Relaxed structures: Ag(111) on Al-ended Ti3AlC2(0001) (312 MAX structure)

The metal film is strained to fit the substrate, and the learned potential PET-MAD placed it. DFT then relaxed the substrate's upper half and the film's two nearest planes, with the rest of the film rigid.

The substrate's slab alone (24 Al, 48 C and 72 Ti atoms), relaxed in r2SCAN+rVV10:
144
Lattice="0 -10.6137 0 9.1918 -5.3069 0 0 0 36.6155" pbc="T T F"
Ti 4.596 -11.498 5.5
Ti 7.66 -11.498 5.5
Ti 0 -8.845 5.5
Ti 3.064 -8.845 5.5
Ti 6.128 -8.845 5.5
Ti 1.532 -6.191 5.5
Ti 4.596 -6.191 5.5
Ti 7.66 -6.191 5.5
Ti 0 -3.538 5.5
Ti 3.064 -3.538 5.5
Ti 6.128 -3.538 5.5
Ti 1.532 -0.884 5.5
C 6.128 -12.383 6.523
C 1.532 -9.729 6.523
C 4.596 -9.729 6.523
C 7.66 -9.729 6.523
C 0 -7.076 6.523
C 3.064 -7.076 6.523
C 6.128 -7.076 6.523
C 1.532 -4.423 6.523
C 4.596 -4.423 6.523
C 7.66 -4.423 6.523
C 0 -1.769 6.523
C 3.064 -1.769 6.523
Ti 7.66 -13.268 7.852
Ti 3.064 -10.614 7.852
Ti 6.128 -10.614 7.852
Ti 1.532 -7.961 7.852
Ti 4.596 -7.961 7.852
Ti 7.66 -7.961 7.852
Ti 0 -5.307 7.852
Ti 3.064 -5.307 7.852
Ti 6.128 -5.307 7.852
Ti 1.532 -2.654 7.852
Ti 4.596 -2.654 7.852
Ti 0 0 7.852
C 4.596 -11.499 9.13
C 7.66 -11.499 9.13
C 0 -8.845 9.13
C 3.064 -8.845 9.13
C 6.128 -8.845 9.13
C 1.532 -6.192 9.13
C 4.596 -6.192 9.13
C 7.66 -6.192 9.13
C 0 -3.538 9.13
C 3.064 -3.538 9.13
C 6.128 -3.538 9.13
C 1.532 -0.885 9.13
Ti 6.128 -12.383 10.205
Ti 1.532 -9.73 10.205
Ti 4.596 -9.73 10.205
Ti 7.659 -9.73 10.205
Ti 0 -7.076 10.205
Ti 3.064 -7.076 10.205
Ti 6.128 -7.076 10.205
Ti 1.532 -4.423 10.205
Ti 4.596 -4.423 10.205
Ti 7.659 -4.423 10.205
Ti 0 -1.769 10.205
Ti 3.064 -1.769 10.205
Al 7.66 -13.267 12.492
Al 3.064 -10.614 12.492
Al 6.128 -10.614 12.492
Al 1.532 -7.96 12.492
Al 4.596 -7.96 12.492
Al 7.66 -7.96 12.492
Al 0 -5.307 12.492
Al 3.064 -5.307 12.492
Al 6.128 -5.307 12.492
Al 1.532 -2.653 12.492
Al 4.596 -2.653 12.492
Al 0 0 12.492
Ti 6.128 -12.383 14.775
Ti 1.532 -9.729 14.775
Ti 4.596 -9.729 14.775
Ti 7.66 -9.729 14.775
Ti 0 -7.076 14.775
Ti 3.064 -7.076 14.775
Ti 6.128 -7.076 14.775
Ti 1.532 -4.423 14.775
Ti 4.596 -4.423 14.775
Ti 7.66 -4.423 14.775
Ti 0 -1.769 14.775
Ti 3.064 -1.769 14.775
C 4.596 -11.498 15.848
C 7.66 -11.498 15.848
C 0 -8.845 15.848
C 3.064 -8.845 15.848
C 6.128 -8.845 15.848
C 1.532 -6.191 15.848
C 4.596 -6.191 15.848
C 7.66 -6.191 15.848
C 0 -3.538 15.848
C 3.064 -3.538 15.848
C 6.128 -3.538 15.848
C 1.532 -0.884 15.848
Ti 7.66 -13.267 17.145
Ti 3.064 -10.614 17.145
Ti 6.128 -10.614 17.145
Ti 1.532 -7.96 17.145
Ti 4.596 -7.96 17.145
Ti 7.66 -7.96 17.145
Ti 0 -5.307 17.145
Ti 3.064 -5.307 17.145
Ti 6.128 -5.307 17.145
Ti 1.532 -2.653 17.145
Ti 4.596 -2.653 17.145
Ti 0 0 17.145
C 6.128 -12.383 18.424
C 1.532 -9.729 18.424
C 4.596 -9.729 18.424
C 7.66 -9.729 18.424
C 0 -7.076 18.424
C 3.064 -7.076 18.424
C 6.128 -7.076 18.424
C 1.532 -4.423 18.424
C 4.596 -4.423 18.424
C 7.66 -4.423 18.424
C 0 -1.769 18.424
C 3.064 -1.769 18.424
Ti 4.596 -11.498 19.513
Ti 7.66 -11.498 19.513
Ti 0 -8.845 19.513
Ti 3.064 -8.845 19.513
Ti 6.128 -8.845 19.513
Ti 1.532 -6.191 19.513
Ti 4.596 -6.191 19.513
Ti 7.66 -6.191 19.513
Ti 0 -3.538 19.513
Ti 3.064 -3.538 19.513
Ti 6.128 -3.538 19.513
Ti 1.532 -0.884 19.513
Al 7.659 -13.267 21.748
Al 3.064 -10.614 21.748
Al 6.128 -10.614 21.748
Al 1.532 -7.96 21.748
Al 4.596 -7.96 21.748
Al 7.659 -7.96 21.748
Al 0 -5.307 21.748
Al 3.064 -5.307 21.748
Al 6.128 -5.307 21.748
Al 1.532 -2.653 21.748
Al 4.596 -2.653 21.748
Al 0 0 21.748

The strained film alone (52 Ag atoms), relaxed in r2SCAN+rVV10:
52
Lattice="0 -10.6137 0 9.1918 -5.3069 0 0 0 36.6155" pbc="T T F"
Ag 8.37 -14.317 24.109
Ag 5.541 -13.5 24.109
Ag 7.662 -11.459 24.109
Ag 4.834 -10.643 24.109
Ag 2.006 -9.826 24.109
Ag 6.955 -8.602 24.109
Ag 4.127 -7.785 24.109
Ag 1.299 -6.969 24.109
Ag 9.077 -6.561 24.109
Ag 6.248 -5.744 24.109
Ag 3.42 -4.928 24.109
Ag 0.592 -4.111 24.109
Ag 2.713 -2.07 24.109
Ag 7.192 -13.092 26.412
Ag 4.363 -12.276 26.412
Ag 1.535 -11.46 26.412
Ag 6.485 -10.235 26.412
Ag 3.656 -9.418 26.412
Ag 0.828 -8.602 26.412
Ag 8.606 -8.194 26.412
Ag 5.777 -7.377 26.412
Ag 2.949 -6.561 26.412
Ag 0.121 -5.744 26.412
Ag 7.899 -5.336 26.412
Ag 5.071 -4.52 26.412
Ag 2.242 -3.703 26.412
Ag 8.843 -12.683 28.709
Ag 6.015 -11.866 28.709
Ag 3.187 -11.05 28.709
Ag 0.359 -10.233 28.709
Ag 8.136 -9.825 28.709
Ag 5.308 -9.009 28.709
Ag 2.48 -8.192 28.709
Ag 7.429 -6.968 28.709
Ag 4.601 -6.151 28.709
Ag 1.773 -5.335 28.709
Ag 6.722 -4.11 28.709
Ag 3.894 -3.294 28.709
Ag 1.066 -2.477 28.709
Ag 8.372 -14.316 31.062
Ag 5.544 -13.499 31.062
Ag 7.665 -11.458 31.062
Ag 4.837 -10.642 31.062
Ag 2.008 -9.825 31.062
Ag 6.958 -8.6 31.062
Ag 4.13 -7.784 31.062
Ag 1.301 -6.968 31.062
Ag 9.079 -6.559 31.062
Ag 6.251 -5.743 31.062
Ag 3.422 -4.926 31.062
Ag 0.594 -4.11 31.062
Ag 2.715 -2.069 31.062
